Relaxed structures from a DFT study of Br on O's site in ZnO (P63mc)

They can include metastable forms, forms that only their symmetry keeps from distorting, and reference structures, such as a clean host or a free molecule. Many lattices were held, and may come from another functional. Learned potentials proposed many of the starting structures, and made any amorphous part.

A supercell with the defect (1 Br, 69 O and 70 Zn atoms, charge +1), relaxed in r2SCAN:
140
Lattice="0 11.2078 -5.2115 8.0885 -8.4059 -5.2115 -8.0885 -8.4059 -5.2115" pbc="T T T"
O 0.022 -9.312 -13.683
O 0.016 -3.776 -13.677
Zn -0.008 -7.464 -13.017
Zn -1.617 -4.661 -13.033
Zn 1.62 -4.687 -13.008
Zn -3.238 -1.875 -13.029
Zn 0.048 -1.942 -13.033
Zn 3.246 -1.869 -12.999
O 0.012 -13.08 -11.054
O -1.569 -10.303 -11.143
O -3.234 -7.409 -11.138
O -1.615 -4.656 -11.056
O -3.235 -1.863 -11.054
O -0.005 -1.869 -11.062
O 1.614 0.942 -11.066
O 1.623 -10.273 -11.036
O -0.016 -7.477 -11.039
O 3.234 -7.47 -11.05
O 1.609 -4.68 -11.041
O 3.237 -1.866 -11.02
O -4.884 0.912 -10.982
O -1.587 0.911 -10.983
O 4.853 0.93 -11.032
Zn 0 -14.949 -10.441
Zn -1.609 -12.144 -10.443
Zn 1.617 -12.138 -10.414
Zn -0.003 -9.346 -10.431
Zn -1.622 -6.522 -10.43
Zn 1.613 -6.549 -10.421
Zn 3.238 -3.756 -10.448
Zn -3.235 -3.735 -10.428
Zn 0.005 -3.735 -10.42
Zn -4.851 -0.977 -10.374
Zn -1.62 -0.976 -10.373
Zn 1.604 -0.922 -10.445
Zn 4.852 -0.932 -10.399
Zn -6.5 1.887 -10.375
Zn -3.235 1.867 -10.443
Zn 0.029 1.885 -10.375
Zn 3.229 1.884 -10.446
Zn 6.478 1.884 -10.446
O -1.578 -12.216 -8.459
Br -3.231 -9.335 -8.504
O 0.071 -9.342 -8.452
O 3.269 -9.323 -8.45
O 4.853 -6.529 -8.45
O 3.234 -3.768 -8.472
O 6.472 -3.767 -8.472
O 1.596 -0.907 -8.471
O -3.235 1.865 -8.468
O 3.211 1.888 -8.474
O 6.495 1.888 -8.474
O 1.601 4.629 -8.465
O 4.853 4.67 -8.451
O 1.63 -12.148 -8.435
O -4.89 -6.458 -8.447
O -1.579 -6.458 -8.448
O 1.61 -6.545 -8.445
O -6.502 -3.699 -8.448
O -3.235 -3.729 -8.445
O 0.032 -3.698 -8.448
O -4.848 -0.94 -8.415
O -1.623 -0.94 -8.415
O 4.853 -0.932 -8.387
O -6.469 1.859 -8.418
O -0.001 1.858 -8.417
O -4.86 4.674 -8.409
O -1.61 4.674 -8.409
Zn 3.174 -1.905 -7.923
Zn 6.532 -1.903 -7.923
Zn 4.852 1.006 -7.919
Zn 1.698 -10.278 -7.826
Zn 4.852 -10.278 -7.804
Zn -0.004 -7.472 -7.815
Zn 3.24 -7.456 -7.826
Zn 1.616 -4.683 -7.819
Zn 4.854 -4.669 -7.819
Zn -4.891 -4.584 -7.806
Zn -1.578 -4.583 -7.805
Zn -3.235 -1.868 -7.791
Zn -6.48 -1.845 -7.795
Zn 0.007 -1.845 -7.795
Zn -4.843 0.936 -7.813
Zn -1.629 0.935 -7.813
Zn 1.627 0.94 -7.803
Zn -3.235 3.725 -7.83
Zn -0.004 3.717 -7.796
Zn 3.235 3.746 -7.822
Zn -1.627 6.538 -7.788
Zn 1.566 6.464 -7.822
Zn -1.244 -10.501 -7.657
Zn -3.234 -7.027 -7.65
O 3.238 -7.46 -5.851
O 6.467 -7.46 -5.852
O 3.184 -1.898 -5.93
O -3.235 3.726 -5.856
O 1.622 6.537 -5.851
O 0.004 9.348 -5.854
O -6.46 -7.477 -5.84
O -0.012 -7.478 -5.839
O -3.235 -7.431 -5.764
O -4.851 -4.666 -5.832
O -1.62 -4.666 -5.832
O 1.605 -4.674 -5.843
O 4.852 -4.657 -5.838
O -3.235 -1.877 -5.823
O -0.005 -1.867 -5.825
Zn 4.851 -0.931 -5.789
O -1.616 0.937 -5.838
O 1.635 0.93 -5.826
O 0.009 3.727 -5.83
O 3.234 3.75 -5.845
O -1.62 6.54 -5.809
Zn -4.888 -6.516 -5.157
Zn -1.582 -6.516 -5.157
Zn 1.618 -6.542 -5.229
Zn 4.853 -6.53 -5.218
Zn -3.236 -3.737 -5.189
Zn 0 -3.733 -5.202
Zn 3.225 -3.739 -5.23
Zn -4.846 -0.928 -5.214
Zn -1.625 -0.928 -5.213
Zn 1.619 -0.938 -5.217
Zn -3.236 1.868 -5.213
Zn 0.004 1.859 -5.209
Zn 3.242 1.885 -5.217
Zn -1.619 4.65 -5.237
Zn 1.614 4.672 -5.209
Zn 0.013 7.484 -5.233
O 3.193 -3.809 -3.246
O -3.236 -3.738 -3.214
O -0.012 -3.742 -3.224
O -1.651 -0.918 -3.239
O 1.547 -0.935 -3.238
O 0.008 1.861 -3.233
Zn -0.081 -1.873 -2.615
Zn -1.621 0.949 -2.616
Zn 1.621 0.935 -2.603
Zn 0 3.725 -2.607
Zn 2.866 -2.091 -2.446
